Relaxed structures from a DFT study of Zn on W's site at the 1/2⟨111⟩ screw dislocation in W (Im-3m)

They can include metastable forms and reference structures, such as a clean host or a free molecule. Learned potentials proposed many of the starting structures, and made any amorphous part.

The defect in the dipole's cell (W692Zn), relaxed in PBEsol with the first 510 atoms held:
693
Lattice="27.0911 -24.573 1.3645 27.0911 24.573 -1.3645 0 0 8.1959" pbc="T T T"
W 27.739 21.22 -1.048
W 14.846 12.286 -0.56
W 38.057 12.286 -0.622
W 18.725 10.058 -0.394
W 34.188 10.056 -0.444
W 18.725 14.513 -0.394
W 34.188 14.516 -0.444
W 18.73 5.598 -0.292
W 22.596 7.825 -0.271
W 30.321 7.82 -0.297
W 26.46 10.053 -0.285
W 22.595 12.285 -0.315
W 30.324 12.285 -0.341
W 26.46 14.517 -0.285
W 22.596 16.746 -0.27
W 30.321 16.75 -0.297
W 30.312 3.35 -0.165
W 26.457 5.587 -0.202
W 26.457 18.983 -0.201
W 30.312 21.222 -0.164
W 18.73 1.13 -0.056
W 9.648 3.382 -0.082
W 22.593 3.359 -0.137
W 26.447 1.117 -0.048
W 26.448 23.455 -0.047
W 9.663 7.834 0.073
W 18.719 -3.354 0.215
W 14.889 -1.138 0.218
W 13.558 5.616 0.33
W 13.552 10.061 0.293
W 4.501 -1.111 0.377
W 36.767 14.515 0.355
W 14.84 -5.6 0.491
W 8.349 1.134 0.536
W 17.436 7.83 0.506
W 32.897 7.823 0.546
W 17.432 12.285 0.46
W 32.9 12.285 0.502
W 32.897 16.749 0.546
W 38.052 -10.062 0.614
W 4.494 3.365 0.618
W 21.306 10.056 0.584
W 29.036 10.053 0.603
W 25.172 12.285 0.616
W 21.306 14.514 0.584
W 29.035 14.518 0.603
W 13.577 1.143 0.677
W 17.444 3.369 0.681
W 21.307 5.595 0.679
W 29.031 5.586 0.688
W 25.172 7.822 0.658
W 25.172 16.748 0.659
W 29.031 18.985 0.689
W 10.966 -7.831 0.756
W 10.956 -3.378 0.835
W 25.167 3.355 0.781
W 25.166 21.217 0.783
W 21.302 1.125 0.865
W 29.02 1.113 0.852
W 8.365 5.604 0.854
W 7.092 -5.594 1.009
W 29.011 -3.359 1.044
W 17.446 -1.116 1.026
W 25.157 -1.118 0.955
W 25.147 -18.984 1.107
W 25.147 -5.588 1.108
W 21.292 -3.351 1.072
W 12.257 3.415 1.137
W 12.257 7.837 1.137
W 32.874 -18.973 1.198
W 29.008 -16.746 1.177
W 25.144 -14.517 1.191
W 21.28 -12.286 1.248
W 29.009 -12.286 1.222
W 25.144 -10.054 1.192
W 21.283 -7.821 1.204
W 29.009 -7.825 1.177
W 32.874 -5.599 1.199
W 7.067 -1.116 1.246
W 32.879 -14.514 1.3
W 32.879 -10.059 1.301
W 17.422 -5.593 1.263
W 16.141 10.059 1.327
W 35.477 12.286 1.317
W 16.141 14.512 1.328
W 17.416 -10.056 1.35
W 13.556 -3.378 1.437
W 3.211 1.126 1.408
W 16.149 5.603 1.419
W 35.476 16.746 1.351
W 13.547 -12.287 1.528
W 36.758 -12.287 1.467
W 13.547 -7.831 1.515
W 20.017 7.828 1.501
W 23.884 10.054 1.53
W 31.611 10.053 1.461
W 20.015 12.285 1.454
W 27.748 12.285 1.518
W 23.884 14.516 1.531
W 31.611 14.518 1.461
W 10.935 1.141 1.594
W 7.069 3.37 1.591
W 23.882 5.591 1.617
W 31.605 5.588 1.551
W 27.747 7.82 1.56
W 27.747 16.75 1.561
W 23.882 18.98 1.618
W 31.605 18.983 1.552
W 40.643 -10.062 1.658
W 16.163 1.133 1.737
W 20.019 3.365 1.655
W 27.739 3.351 1.683
W 27.739 21.22 1.684
W 9.673 -5.6 1.781
W 23.876 1.121 1.778
W 27.728 -23.452 1.859
W 20.012 -1.111 1.896
W 27.729 -1.121 1.861
W 10.956 5.617 1.943
W 27.721 -18.98 2.021
W 27.722 -5.591 2.021
W 23.865 -3.352 1.955
W 31.585 -3.365 1.984
W 23.857 -16.751 2.078
W 31.587 -16.744 2.137
W 27.72 -14.516 2.108
W 23.856 -12.286 2.12
W 27.72 -10.055 2.108
W 23.857 -7.821 2.079
W 31.587 -7.828 2.138
W 19.999 -5.588 2.088
W 5.793 -3.355 2.058
W 16.145 -3.365 2.138
W 9.624 -1.138 2.056
W 38.057 12.286 2.11
W 31.589 -12.286 2.185
W 19.993 -10.054 2.177
W 1.929 -1.114 2.218
W 14.85 7.834 2.201
W 14.846 12.286 2.172
W 35.463 -14.513 2.311
W 16.127 -12.286 2.321
W 35.463 -10.06 2.311
W 16.128 -7.826 2.288
W 5.783 1.13 2.329
W 18.725 10.058 2.338
W 34.188 10.056 2.288
W 18.725 14.513 2.338
W 34.188 14.516 2.288
W 14.865 3.382 2.354
W 18.73 5.598 2.44
W 30.321 7.82 2.435
W 26.46 10.053 2.447
W 22.595 12.285 2.417
W 30.324 12.285 2.391
W 26.46 14.517 2.447
W 30.321 16.75 2.435
W 39.348 -12.287 2.501
W 12.256 -10.059 2.502
W 12.257 -5.603 2.502
W 12.258 -1.144 2.499
W 26.457 5.587 2.53
W 22.596 7.825 2.461
W 22.596 16.746 2.462
W 26.457 18.983 2.531
W 9.648 3.382 2.65
W 22.593 3.359 2.595
W 30.312 3.35 2.567
W 30.312 21.222 2.568
W 18.73 1.13 2.676
W 26.447 1.117 2.684
W 26.448 23.455 2.685
W 22.584 -1.114 2.787
W 30.302 -1.126 2.774
W 9.663 7.834 2.805
W 26.437 -21.217 2.856
W 8.368 -3.366 2.867
W 18.719 -3.354 2.947
W 26.438 -3.355 2.857
W 30.297 -18.976 2.959
W 26.432 -16.749 2.979
W 22.568 -14.518 3.035
W 26.432 -12.285 3.023
W 22.568 -10.053 3.035
W 26.432 -7.823 2.98
W 22.573 -5.587 2.95
W 30.297 -5.596 2.959
W 14.889 -1.138 2.95
W 13.552 10.061 3.025
W 34.168 -16.743 3.132
W 30.298 -14.515 3.054
W 18.704 -12.286 3.137
W 30.298 -10.057 3.055
W 18.707 -7.823 3.093
W 34.168 -7.831 3.133
W 4.501 -1.111 3.109
W 13.558 5.616 3.062
W 36.767 14.515 3.087
W 34.172 -12.286 3.178
W 14.84 -5.6 3.223
W 17.436 7.83 3.238
W 17.432 12.285 3.192
W 32.9 12.285 3.234
W 38.052 -14.512 3.345
W 14.837 -10.058 3.283
W 38.052 -10.062 3.346
W 8.349 1.134 3.268
W 32.897 7.823 3.278
W 21.306 10.056 3.316
W 29.036 10.053 3.335
W 25.172 12.285 3.348
W 21.306 14.514 3.316
W 29.035 14.518 3.335
W 32.897 16.749 3.278
W 13.577 1.143 3.409
W 4.494 3.365 3.35
W 17.444 3.369 3.413
W 21.307 5.595 3.411
W 29.031 5.586 3.42
W 25.172 7.822 3.39
W 25.172 16.748 3.391
W 29.031 18.985 3.421
W 10.966 -7.831 3.488
W 25.167 3.355 3.513
W 25.166 21.217 3.515
W 10.956 -3.378 3.567
W 21.302 1.125 3.597
W 29.02 1.113 3.584
W 8.365 5.604 3.586
W 7.092 -5.594 3.741
W 25.157 -1.118 3.687
W 29.011 -21.213 3.774
W 25.147 -18.984 3.839
W 25.147 -5.588 3.84
W 21.292 -3.351 3.804
W 29.011 -3.359 3.776
W 17.446 -1.116 3.758
W 32.874 -18.973 3.93
W 29.008 -16.746 3.909
W 25.144 -14.517 3.923
W 25.144 -10.054 3.924
W 21.283 -7.821 3.936
W 29.009 -7.825 3.909
W 32.874 -5.599 3.931
W 12.257 3.415 3.869
W 12.257 7.837 3.869
W 32.879 -14.514 4.032
W 21.28 -12.286 3.98
W 29.009 -12.286 3.954
W 32.879 -10.059 4.033
W 17.422 -5.593 3.995
W 7.067 -1.116 3.978
W 35.477 12.286 4.049
W 17.416 -10.056 4.082
W 3.211 1.126 4.14
W 16.141 10.059 4.059
W 16.141 14.512 4.06
W 35.476 16.746 4.083
W 36.758 -12.287 4.199
W 13.547 -7.831 4.247
W 13.556 -3.378 4.169
W 16.149 5.603 4.151
W 20.017 7.828 4.233
W 31.611 10.053 4.193
W 20.015 12.285 4.186
W 31.611 14.518 4.193
W 13.547 -12.287 4.26
W 10.935 1.141 4.326
W 7.069 3.37 4.323
W 23.882 5.591 4.349
W 31.605 5.588 4.283
W 27.747 7.82 4.292
W 23.884 10.054 4.262
W 27.748 12.285 4.25
W 23.884 14.516 4.263
W 27.747 16.75 4.293
W 31.605 18.983 4.283
W 40.643 -10.062 4.39
W 20.019 3.365 4.387
W 27.739 3.351 4.415
W 23.882 18.98 4.35
W 27.739 21.22 4.416
W 9.673 -5.6 4.513
W 16.163 1.133 4.469
W 23.876 1.121 4.51
W 27.728 -23.452 4.591
W 20.012 -1.111 4.628
W 27.729 -1.121 4.593
W 23.865 -3.352 4.687
W 31.585 -3.365 4.716
W 10.956 5.617 4.675
W 27.721 -18.98 4.753
W 23.857 -16.751 4.81
W 27.72 -14.516 4.84
W 27.72 -10.055 4.84
W 23.857 -7.821 4.811
W 19.999 -5.588 4.82
W 27.722 -5.591 4.753
W 5.793 -3.355 4.79
W 9.624 -1.138 4.788
W 38.057 12.286 4.842
W 31.587 -16.744 4.869
W 23.856 -12.286 4.852
W 31.589 -12.286 4.917
W 19.993 -10.054 4.909
W 31.587 -7.828 4.87
W 16.145 -3.365 4.87
W 14.85 7.834 4.933
W 14.846 12.286 4.904
W 35.463 -14.513 5.043
W 35.463 -10.06 5.043
W 16.128 -7.827 5.02
W 1.929 -1.114 4.95
W 34.188 10.056 5.02
W 34.188 14.516 5.02
W 16.127 -12.286 5.053
W 5.783 1.13 5.061
W 14.865 3.382 5.086
W 18.725 10.058 5.07
W 22.595 12.285 5.149
W 30.324 12.285 5.123
W 18.725 14.513 5.07
W 39.348 -12.287 5.233
W 12.256 -10.059 5.234
W 12.257 -5.603 5.234
W 12.258 -1.144 5.231
W 18.73 5.598 5.172
W 22.596 7.825 5.193
W 30.321 7.82 5.167
W 26.46 10.053 5.179
W 26.46 14.517 5.179
W 22.596 16.746 5.194
W 30.321 16.75 5.167
W 22.593 3.359 5.327
W 30.312 3.35 5.299
W 26.457 5.587 5.262
W 26.457 18.983 5.263
W 30.312 21.222 5.3
W 18.73 1.13 5.408
W 26.447 1.117 5.416
W 9.648 3.382 5.382
W 26.448 23.455 5.417
W 22.584 -1.114 5.519
W 30.302 -1.126 5.506
W 9.663 7.834 5.537
W 26.437 -21.217 5.588
W 8.368 -3.366 5.599
W 26.438 -3.355 5.589
W 30.297 -18.976 5.691
W 26.432 -16.749 5.711
W 26.432 -7.823 5.712
W 22.573 -5.587 5.682
W 30.297 -5.596 5.691
W 18.719 -3.354 5.679
W 14.889 -1.138 5.682
W 22.568 -14.518 5.767
W 30.298 -14.515 5.786
W 26.432 -12.285 5.755
W 22.568 -10.053 5.767
W 30.298 -10.057 5.786
W 18.707 -7.823 5.825
W 4.501 -1.111 5.841
W 13.558 5.616 5.794
W 13.552 10.061 5.757
W 36.767 14.515 5.819
W 34.168 -16.743 5.864
W 18.704 -12.286 5.869
W 34.172 -12.286 5.91
W 34.168 -7.831 5.865
W 17.432 12.285 5.924
W 14.837 -10.058 6.015
W 14.84 -5.6 5.955
W 8.349 1.134 6
W 17.436 7.83 5.97
W 32.897 7.823 6.01
W 21.306 10.056 6.048
W 32.9 12.285 5.966
W 21.306 14.514 6.048
W 32.897 16.749 6.01
W 38.052 -14.512 6.077
W 38.052 -10.062 6.078
W 13.577 1.143 6.141
W 4.494 3.365 6.082
W 17.444 3.369 6.145
W 21.307 5.595 6.143
W 25.172 7.822 6.122
W 29.036 10.053 6.067
W 25.172 12.285 6.08
W 29.035 14.518 6.067
W 25.172 16.748 6.123
W 10.966 -7.831 6.22
W 25.167 3.355 6.245
W 29.031 5.586 6.152
W 29.031 18.985 6.153
W 25.166 21.217 6.247
W 10.956 -3.378 6.299
W 21.302 1.125 6.329
W 29.02 1.113 6.316
W 8.365 5.604 6.318
W 25.157 -1.118 6.419
W 29.011 -21.213 6.506
W 7.092 -5.594 6.473
W 21.292 -3.351 6.536
W 29.011 -3.359 6.508
W 17.446 -1.116 6.49
W 25.147 -18.984 6.571
W 29.008 -16.746 6.641
W 29.009 -7.825 6.641
W 25.147 -5.588 6.572
W 12.257 3.415 6.601
W 12.257 7.837 6.601
W 32.874 -18.973 6.662
W 25.144 -14.517 6.655
W 21.28 -12.286 6.712
W 29.009 -12.286 6.686
W 25.144 -10.054 6.655
W 21.283 -7.821 6.668
W 17.422 -5.593 6.727
W 32.874 -5.599 6.663
W 7.067 -1.116 6.71
W 32.879 -14.514 6.764
W 17.416 -10.056 6.814
W 32.879 -10.059 6.765
W 16.141 10.059 6.791
W 35.477 12.286 6.781
W 16.141 14.512 6.792
W 35.476 16.746 6.815
W 36.758 -12.287 6.931
W 13.556 -3.378 6.901
W 3.211 1.126 6.872
W 16.149 5.603 6.883
W 31.611 10.053 6.925
W 20.015 12.285 6.918
W 31.611 14.518 6.926
W 13.547 -12.287 6.992
W 13.547 -7.831 6.979
W 31.605 5.588 7.015
W 20.017 7.828 6.965
W 27.747 7.82 7.024
W 23.884 10.054 6.994
W 27.748 12.285 6.982
W 23.884 14.516 6.995
W 27.747 16.75 7.025
W 31.605 18.983 7.016
W 40.643 -10.062 7.122
W 10.935 1.141 7.058
W 7.069 3.37 7.055
W 20.019 3.365 7.119
W 27.739 3.351 7.147
W 23.882 5.591 7.081
W 23.882 18.98 7.082
W 9.673 -5.6 7.245
W 16.163 1.133 7.201
W 23.876 1.121 7.242
W 27.728 -23.452 7.323
W 27.729 -1.121 7.325
W 23.865 -3.352 7.419
W 31.585 -3.365 7.448
W 20.012 -1.111 7.36
W 10.956 5.617 7.407
W 27.721 -18.98 7.485
W 23.857 -16.751 7.542
W 23.857 -7.821 7.543
W 27.722 -5.591 7.485
W 5.793 -3.355 7.522
W 9.624 -1.138 7.52
W 31.587 -16.744 7.601
W 27.72 -14.516 7.572
W 23.856 -12.286 7.584
W 31.589 -12.286 7.649
W 19.993 -10.054 7.641
W 27.72 -10.055 7.572
W 31.587 -7.828 7.602
W 19.999 -5.588 7.552
W 16.145 -3.365 7.602
W 1.929 -1.114 7.682
W 14.85 7.834 7.665
W 35.463 -14.513 7.775
W 16.127 -12.286 7.785
W 35.463 -10.06 7.775
W 16.128 -7.827 7.752
W 5.783 1.13 7.793
W 14.865 3.382 7.819
W 39.348 -12.287 7.966
W 12.256 -10.059 7.966
W 12.257 -5.603 7.966
W 12.258 -1.144 7.963
W 30.302 -1.126 8.238
W 26.437 -21.217 8.32
W 8.368 -3.366 8.331
W 26.438 -3.355 8.321
W 22.584 -1.114 8.251
W 30.297 -18.976 8.423
W 26.432 -16.749 8.443
W 26.432 -7.823 8.444
W 22.573 -5.587 8.414
W 30.297 -5.596 8.423
W 22.568 -14.518 8.499
W 30.298 -14.515 8.518
W 26.432 -12.285 8.487
W 22.568 -10.053 8.499
W 30.298 -10.057 8.519
W 34.168 -16.743 8.596
W 18.704 -12.286 8.601
W 34.172 -12.286 8.642
W 18.707 -7.823 8.557
W 34.168 -7.831 8.597
W 14.837 -10.058 8.748
W 38.052 -14.512 8.809
W 29.011 -21.213 9.238
W 44.516 5.596 -0.095
W 40.63 3.377 0.109
W 34.161 -3.37 0.227
W 38.03 -1.152 0.233
W 40.639 7.825 0.156
W 47.105 -3.362 0.282
W 43.222 -1.07 0.317
W 50.967 -1.123 0.41
W 36.767 5.595 0.425
W 36.767 10.056 0.358
W 47.106 1.112 0.528
W 38.047 -5.614 0.572
W 36.711 1.13 0.698
W 32.885 3.353 0.695
W 47.091 5.591 0.725
W 21.306 18.978 0.676
W 41.941 -7.832 0.83
W 43.225 3.354 0.768
W 43.218 7.822 0.929
W 41.954 -3.371 0.966
W 32.874 -1.131 0.964
W 45.819 -5.596 1.067
W 39.347 10.057 1.141
W 21.283 -16.751 1.204
W 49.681 -3.359 1.227
W 39.307 1.148 1.227
W 39.349 5.599 1.152
W 36.739 -3.383 1.282
W 45.814 -1.129 1.299
W 17.414 -14.517 1.352
W 36.754 -7.834 1.437
W 49.675 1.113 1.42
W 35.477 7.825 1.355
W 35.458 3.363 1.51
W 20.016 16.745 1.5
W 41.957 1.156 1.604
W 45.81 3.359 1.585
W 40.648 -5.612 1.686
W 31.593 1.111 1.745
W 44.526 -7.829 1.866
W 35.439 -1.136 1.906
W 41.93 5.597 1.874
W 41.928 10.055 1.922
W 23.866 -21.221 1.955
W 44.523 -3.353 2.024
W 40.655 -1.145 1.969
W 38.059 7.826 2.133
W 19.992 -14.519 2.178
W 35.455 -5.604 2.218
W 48.39 -1.125 2.225
W 38.04 3.376 2.23
W 52.247 1.117 2.32
W 44.53 1.118 2.383
W 48.383 3.349 2.436
W 34.184 5.591 2.381
W 39.348 -7.837 2.499
W 39.346 -3.412 2.492
W 34.158 1.114 2.617
W 44.507 5.584 2.632
W 43.239 -5.601 2.775
W 40.639 3.375 2.835
W 40.637 7.825 2.889
W 22.573 -18.986 2.95
W 34.16 -3.37 2.959
W 47.104 -3.364 3.015
W 38.022 -1.146 2.962
W 18.706 -16.749 3.095
W 43.248 -1.14 3.073
W 50.966 -1.123 3.143
W 36.768 10.055 3.09
W 36.767 5.597 3.159
W 38.044 -5.617 3.305
W 47.092 1.111 3.26
W 36.717 1.135 3.431
W 32.886 3.353 3.428
W 21.306 18.976 3.409
W 43.235 3.359 3.515
W 47.088 5.59 3.456
W 41.941 -7.833 3.562
W 41.951 -3.388 3.694
W 32.875 -1.131 3.698
W 43.219 7.823 3.662
W 45.819 -5.597 3.797
W 21.283 -16.751 3.936
W 39.356 5.584 3.894
W 39.349 10.056 3.873
W 36.737 -3.384 4.013
W 49.681 -3.359 3.958
W 45.819 -1.13 4.026
W 39.334 1.133 3.952
W 17.415 -14.516 4.083
W 35.478 7.824 4.088
W 36.754 -7.834 4.168
W 49.675 1.113 4.151
W 35.463 3.362 4.243
W 20.017 16.744 4.232
W 41.983 1.109 4.295
W 45.815 3.351 4.309
W 40.646 -5.616 4.42
W 31.593 1.111 4.477
W 44.526 -7.83 4.599
W 35.441 -1.134 4.638
W 41.929 5.593 4.601
W 23.865 -21.221 4.686
W 40.654 -1.178 4.692
W 41.928 10.055 4.654
W 44.532 -3.367 4.765
W 19.992 -14.518 4.911
W 38.06 7.826 4.863
W 35.455 -5.603 4.951
W 48.389 -1.126 4.958
W 38.057 3.371 4.957
W 44.521 1.111 5.13
W 52.246 1.117 5.052
W 34.185 5.59 5.113
W 39.347 -7.838 5.232
W 39.338 -3.415 5.224
W 48.384 3.35 5.168
W 34.162 1.115 5.349
W 44.515 5.595 5.364
W 43.238 -5.6 5.509
W 40.687 3.317 5.591
W 40.639 7.825 5.622
W 22.572 -18.986 5.682
W 34.161 -3.37 5.691
W 47.106 -3.362 5.748
W 38.021 -1.137 5.691
W 18.706 -16.749 5.826
W 43.245 -1.148 5.799
W 36.768 10.055 5.822
W 50.965 -1.122 5.875
W 36.769 5.595 5.891
W 38.045 -5.617 6.039
W 47.107 1.112 5.987
W 21.306 18.978 6.141
W 36.728 1.135 6.162
W 32.886 3.353 6.159
W 43.269 3.377 6.233
W 47.09 5.59 6.187
W 41.94 -7.832 6.295
W 41.947 -3.381 6.431
W 32.875 -1.131 6.429
W 43.218 7.822 6.392
W 45.818 -5.596 6.53
W 39.354 5.596 6.611
W 39.348 10.056 6.605
W 21.283 -16.75 6.668
W 36.74 -3.38 6.746
W 49.681 -3.359 6.691
W 39.38 1.118 6.683
W 17.415 -14.516 6.816
W 45.815 -1.127 6.761
W 35.478 7.823 6.819
W 36.754 -7.834 6.901
W 49.673 1.113 6.884
Zn 42.041 1.173 7.048
W 35.464 3.361 6.972
W 45.826 3.363 7.045
W 20.016 16.745 6.963
W 40.647 -5.611 7.152
W 31.593 1.111 7.208
W 44.526 -7.828 7.331
W 41.931 5.592 7.335
W 23.865 -21.221 7.418
W 35.444 -1.135 7.37
W 40.662 -1.102 7.433
W 41.928 10.055 7.386
W 44.531 -3.361 7.502
W 19.992 -14.518 7.643
W 38.06 7.825 7.596
W 35.455 -5.603 7.683
W 48.388 -1.125 7.69
W 38.045 3.37 7.689
W 52.247 1.117 7.784
W 34.184 5.59 7.844
W 44.563 1.138 7.859
W 48.384 3.351 7.901
W 39.347 -7.837 7.963
W 39.351 -3.405 7.956
W 34.158 1.115 8.079
W 43.239 -5.598 8.239
W 22.573 -18.986 8.414
W 18.706 -16.751 8.558
